Relaxed crystal structures

ScRh3B (Pm-3m), relaxed in PBE:
{"group": "Pm-3m", "cell": {"a": 4.118}, "sites": [["Sc", "1a", 0, 0, 0], ["Rh", "3c", 0, 0.5, 0.5], ["B", "1b", 0.5, 0.5, 0.5]]}

ScOsB2 (Pnma), relaxed in PBE:
{"group": "Pnma", "cell": {"a": 5.659, "b": 5.199, "c": 6.178}, "sites": [["Sc", "4c", 0.0114, 0.25, 0.6711], ["Os", "4c", 0.1777, 0.25, 0.1798], ["B", "8d", 0.3552, 0.0809, 0.4674]]}

Ta2RhB2 (P4/mnc), relaxed in PBE:
{"group": "P4/mnc", "cell": {"a": 6.007, "c": 6.635}, "sites": [["Ta", "8h", 0.1908, 0.6646, 0], ["Rh", "4e", 0, 0, 0.2111], ["B", "8g", 0.3937, 0.8937, 0.25]]}

Ta5RhB4 (P4/mnc), relaxed in PBE:
{"group": "P4/mnc", "cell": {"a": 6.135, "c": 6.544}, "sites": [["Rh", "2a", 0, 0, 0], ["Ta", "2b", 0, 0, 0.5], ["Ta", "8g", 0.177, 0.677, 0.25], ["B", "8h", 0.3931, 0.8941, 0]]}

Ta2RhB2 (P4/mbm), no spin, relaxed in PBE:
{"group": "P4/mbm", "cell": {"a": 5.799, "c": 3.557}, "sites": [["Rh", "2a", 0, 0, 0], ["Ta", "4h", 0.1747, 0.6747, 0.5], ["B", "4g", 0.3854, 0.8854, 0]]}

Ta9Rh2B8 (Immm), relaxed in PBE:
{"group": "Immm", "cell": {"a": 3.339, "b": 43.704, "c": 3.136}, "sites": [["Ta", "2a", 0, 0, 0], ["Rh", "4g", 0, 0.4664, 0], ["Ta", "4g", 0, 0.0719, 0], ["Ta", "4h", 0, 0.1293, 0.5], ["Ta", "4h", 0, 0.3287, 0.5], ["Ta", "4g", 0, 0.2709, 0], ["B", "4g", 0, 0.4109, 0], ["B", "4h", 0, 0.3878, 0.5], ["B", "4h", 0, 0.1883, 0.5], ["B", "4g", 0, 0.212, 0]]}

ScTa2B4 (Immm), relaxed in PBE:
{"group": "Immm", "cell": {"a": 3.379, "b": 14.172, "c": 3.124}, "sites": [["Sc", "2a", 0, 0, 0], ["Ta", "4h", 0, 0.1851, 0.5], ["B", "4g", 0, 0.4355, 0], ["B", "4h", 0, 0.3666, 0.5]]}
